Relaxed structures from a DFT study of CHCHCHC adsorbed on Ru(0001) precovered with 9.8 O per nm²

They can include metastable forms and reference structures, such as a clean host or a free molecule. Learned potentials proposed many of the starting structures, and made any amorphous part.

A slab (C4H3O10Ru64), relaxed in rev-vdW-DF2 with the first 32 atoms held:
81
Lattice="10.8425 0 0 -5.4212 9.3898 0 0 0 22.5" pbc="T T F"
Ru 0 1.565 6
Ru 2.711 1.565 6
Ru 5.421 1.565 6
Ru 8.132 1.565 6
Ru -1.355 3.912 6
Ru 1.355 3.912 6
Ru 4.066 3.912 6
Ru 6.777 3.912 6
Ru -2.711 6.26 6
Ru 0 6.26 6
Ru 2.711 6.26 6
Ru 5.421 6.26 6
Ru -4.066 8.607 6
Ru -1.355 8.607 6
Ru 1.355 8.607 6
Ru 4.066 8.607 6
Ru 1.355 0.783 8.138
Ru 4.066 0.783 8.138
Ru 6.777 0.783 8.138
Ru 9.487 0.783 8.138
Ru 0 3.13 8.138
Ru 2.711 3.13 8.138
Ru 5.421 3.13 8.138
Ru 8.132 3.13 8.138
Ru -1.355 5.477 8.138
Ru 1.355 5.477 8.138
Ru 4.066 5.477 8.138
Ru 6.777 5.477 8.138
Ru -2.711 7.825 8.138
Ru 0 7.825 8.138
Ru 2.711 7.825 8.138
Ru 5.421 7.825 8.138
Ru 0.017 1.578 10.241
Ru 5.415 1.572 10.225
Ru -4.077 8.611 10.228
Ru -1.342 8.617 10.227
Ru 8.139 1.546 10.257
Ru 2.711 1.556 10.331
Ru -1.329 3.924 10.255
Ru 1.331 3.926 10.271
Ru 4.076 3.922 10.257
Ru 6.736 3.93 10.283
Ru -2.702 6.228 10.329
Ru 0.023 6.249 10.254
Ru 2.708 6.231 10.277
Ru 5.406 6.252 10.252
Ru 1.342 8.613 10.291
Ru 4.073 8.602 10.286
Ru 8.088 3.13 12.316
Ru 9.405 0.714 12.422
Ru 1.344 0.772 12.408
Ru 4.085 0.779 12.413
Ru 6.864 0.755 12.425
Ru 2.719 3.097 12.416
Ru 5.417 3.103 12.383
Ru -0.02 7.798 12.411
Ru 5.442 7.795 12.4
Ru -2.702 7.873 12.351
Ru 2.705 7.938 12.428
Ru 0.012 3.082 12.507
Ru 1.342 5.495 12.5
Ru 4.079 5.485 12.477
Ru 6.79 5.442 12.57
Ru -1.408 5.49 12.618
O 5.496 1.554 13.642
O 2.721 6.38 13.648
O -4.058 8.606 13.641
O -0.043 1.454 13.661
C -1.4 3.788 13.658
O 1.417 3.851 13.697
O 4.099 3.852 13.667
O 0.035 6.326 13.745
O 5.399 6.3 13.704
O -1.358 8.619 13.652
O 8.13 0.019 13.83
C -2.766 5.829 14.163
C 8.359 3.445 14.505
C 7.544 4.62 14.701
H -2.86 6.761 14.73
H 8.271 2.531 15.097
H 6.704 4.629 15.404

A slab (C4H3O10Ru64), relaxed in rev-vdW-DF2 with the first 32 atoms held:
81
Lattice="10.8425 0 0 -5.4212 9.3898 0 0 0 22.5" pbc="T T F"
Ru 0 1.565 6
Ru 2.711 1.565 6
Ru 5.421 1.565 6
Ru 8.132 1.565 6
Ru -1.355 3.912 6
Ru 1.355 3.912 6
Ru 4.066 3.912 6
Ru 6.777 3.912 6
Ru -2.711 6.26 6
Ru 0 6.26 6
Ru 2.711 6.26 6
Ru 5.421 6.26 6
Ru -4.066 8.607 6
Ru -1.355 8.607 6
Ru 1.355 8.607 6
Ru 4.066 8.607 6
Ru 1.355 0.783 8.138
Ru 4.066 0.783 8.138
Ru 6.777 0.783 8.138
Ru 9.487 0.783 8.138
Ru 0 3.13 8.138
Ru 2.711 3.13 8.138
Ru 5.421 3.13 8.138
Ru 8.132 3.13 8.138
Ru -1.355 5.477 8.138
Ru 1.355 5.477 8.138
Ru 4.066 5.477 8.138
Ru 6.777 5.477 8.138
Ru -2.711 7.825 8.138
Ru 0 7.825 8.138
Ru 2.711 7.825 8.138
Ru 5.421 7.825 8.138
Ru 0.024 1.563 10.236
Ru 2.714 6.236 10.246
Ru 0.016 6.253 10.241
Ru -4.082 8.624 10.246
Ru -1.342 8.625 10.245
Ru 2.708 1.552 10.278
Ru 5.405 1.571 10.251
Ru 8.139 1.552 10.265
Ru -1.341 3.928 10.25
Ru 1.341 3.931 10.316
Ru 4.068 3.931 10.257
Ru 6.743 3.931 10.285
Ru -2.701 6.225 10.32
Ru 5.402 6.247 10.254
Ru 1.345 8.611 10.29
Ru 4.07 8.6 10.277
Ru 8.095 3.132 12.322
Ru 9.402 0.711 12.42
Ru 6.87 0.753 12.425
Ru 0.019 3.091 12.44
Ru 2.687 3.142 12.427
Ru 5.435 3.113 12.395
Ru 1.341 5.488 12.421
Ru -2.7 7.846 12.364
Ru -0.026 7.812 12.411
Ru 5.442 7.799 12.395
Ru 2.701 7.923 12.43
Ru 1.321 0.777 12.473
Ru 4.101 0.762 12.5
Ru 6.797 5.443 12.545
Ru 4.049 5.478 12.467
Ru -1.383 5.478 12.588
O 2.681 6.333 13.641
O -0.089 1.508 13.665
O 2.679 1.61 13.668
O 5.557 1.575 13.662
C -1.318 3.794 13.654
O 4.071 3.89 13.659
O 0.071 6.283 13.714
O 5.389 6.284 13.677
O -4.084 8.559 13.653
O -1.341 8.554 13.688
O 8.132 0.008 13.827
C -2.752 5.805 14.137
C 8.438 3.434 14.497
C 7.597 4.585 14.692
H -2.844 6.727 14.722
H 8.372 2.518 15.09
H 6.761 4.578 15.401

A slab (C4H3O10Ru64), relaxed in rev-vdW-DF2 with the first 32 atoms held:
81
Lattice="10.8425 0 0 -5.4212 9.3898 0 0 0 22.5" pbc="T T F"
Ru 0 1.565 6
Ru 2.711 1.565 6
Ru 5.421 1.565 6
Ru 8.132 1.565 6
Ru -1.355 3.912 6
Ru 1.355 3.912 6
Ru 4.066 3.912 6
Ru 6.777 3.912 6
Ru -2.711 6.26 6
Ru 0 6.26 6
Ru 2.711 6.26 6
Ru 5.421 6.26 6
Ru -4.066 8.607 6
Ru -1.355 8.607 6
Ru 1.355 8.607 6
Ru 4.066 8.607 6
Ru 1.355 0.783 8.138
Ru 4.066 0.783 8.138
Ru 6.777 0.783 8.138
Ru 9.487 0.783 8.138
Ru 0 3.13 8.138
Ru 2.711 3.13 8.138
Ru 5.421 3.13 8.138
Ru 8.132 3.13 8.138
Ru -1.355 5.477 8.138
Ru 1.355 5.477 8.138
Ru 4.066 5.477 8.138
Ru 6.777 5.477 8.138
Ru -2.711 7.825 8.138
Ru 0 7.825 8.138
Ru 2.711 7.825 8.138
Ru 5.421 7.825 8.138
Ru -1.342 8.628 10.211
Ru 4.052 8.621 10.209
Ru -0.021 1.563 10.279
Ru 2.727 1.56 10.279
Ru 5.403 1.577 10.261
Ru 8.142 1.574 10.262
Ru -1.369 3.898 10.258
Ru 1.351 3.908 10.262
Ru 4.079 3.898 10.257
Ru 6.77 3.894 10.258
Ru -2.716 6.251 10.292
Ru 0.002 6.261 10.261
Ru 2.706 6.268 10.259
Ru 5.423 6.252 10.292
Ru -4.068 8.599 10.255
Ru 1.354 8.599 10.337
Ru 1.355 0.77 12.435
Ru 4.047 0.782 12.41
Ru 6.774 0.754 12.421
Ru 9.506 0.774 12.408
Ru 0.011 3.082 12.413
Ru 2.704 3.084 12.409
Ru -1.347 5.472 12.426
Ru 4.056 5.471 12.425
Ru -2.768 7.813 12.377
Ru -0.005 7.822 12.423
Ru 2.718 7.824 12.421
Ru 5.477 7.814 12.383
Ru 5.407 3.15 12.486
Ru 8.145 3.15 12.481
Ru 1.355 5.518 12.503
Ru 6.778 5.587 12.484
O -1.405 8.605 13.63
O 4.118 8.603 13.636
O 5.406 1.511 13.67
O 8.15 1.51 13.664
O 1.359 3.809 13.656
O -1.31 3.904 13.668
O 4.023 3.907 13.674
O 6.78 4.007 13.684
O -0.05 6.309 13.698
O 2.759 6.309 13.697
C -4.066 7.149 13.802
C 1.363 0.708 14.432
H 1.364 1.708 14.893
C -4.056 7.673 15.103
C -4.055 9.052 15.367
H 6.795 6.981 15.954
H -4.048 9.334 16.425

A slab (C4H3O10Ru64), relaxed in rev-vdW-DF2 with the first 32 atoms held:
81
Lattice="10.8425 0 0 -5.4212 9.3898 0 0 0 22.5" pbc="T T F"
Ru 0 1.565 6
Ru 2.711 1.565 6
Ru 5.421 1.565 6
Ru 8.132 1.565 6
Ru -1.355 3.912 6
Ru 1.355 3.912 6
Ru 4.066 3.912 6
Ru 6.777 3.912 6
Ru -2.711 6.26 6
Ru 0 6.26 6
Ru 2.711 6.26 6
Ru 5.421 6.26 6
Ru -4.066 8.607 6
Ru -1.355 8.607 6
Ru 1.355 8.607 6
Ru 4.066 8.607 6
Ru 1.355 0.783 8.138
Ru 4.066 0.783 8.138
Ru 6.777 0.783 8.138
Ru 9.487 0.783 8.138
Ru 0 3.13 8.138
Ru 2.711 3.13 8.138
Ru 5.421 3.13 8.138
Ru 8.132 3.13 8.138
Ru -1.355 5.477 8.138
Ru 1.355 5.477 8.138
Ru 4.066 5.477 8.138
Ru 6.777 5.477 8.138
Ru -2.711 7.825 8.138
Ru 0 7.825 8.138
Ru 2.711 7.825 8.138
Ru 5.421 7.825 8.138
Ru -1.357 3.926 10.243
Ru 4.057 3.915 10.248
Ru -2.702 6.261 10.241
Ru 0.002 1.562 10.279
Ru 2.694 1.565 10.26
Ru 5.422 1.561 10.261
Ru 8.131 1.558 10.28
Ru 1.346 3.907 10.275
Ru 6.771 3.911 10.334
Ru -0.008 6.25 10.258
Ru 2.713 6.262 10.269
Ru 5.412 6.264 10.26
Ru -4.079 8.614 10.28
Ru -1.372 8.613 10.285
Ru 1.355 8.616 10.256
Ru 4.07 8.62 10.252
Ru -0.045 7.783 12.339
Ru 4.061 0.76 12.424
Ru 5.442 3.13 12.443
Ru 8.105 3.131 12.422
Ru 0.02 3.16 12.413
Ru 2.678 3.165 12.415
Ru 6.779 5.446 12.42
Ru -1.335 5.493 12.396
Ru 1.349 5.488 12.396
Ru 4.035 5.472 12.407
Ru -2.678 7.822 12.416
Ru 2.712 7.791 12.416
Ru 1.367 0.798 12.473
Ru 6.743 0.774 12.507
Ru 9.484 0.77 12.521
Ru 5.393 7.804 12.494
O -1.324 3.956 13.641
C 1.314 8.481 13.645
O 0.042 1.637 13.686
O 2.728 1.595 13.653
O 5.376 1.557 13.702
O 8.098 1.62 13.705
O 4.018 3.943 13.654
O 5.399 6.18 13.661
O -2.655 6.263 13.653
O 4.019 8.535 13.729
O -3.999 8.598 13.669
C 1.319 5.58 14.432
C 0.552 7.935 14.684
H 1.614 4.665 14.962
C 0.817 6.605 15.182
H -0.093 8.605 15.266
H 0.583 6.428 16.24
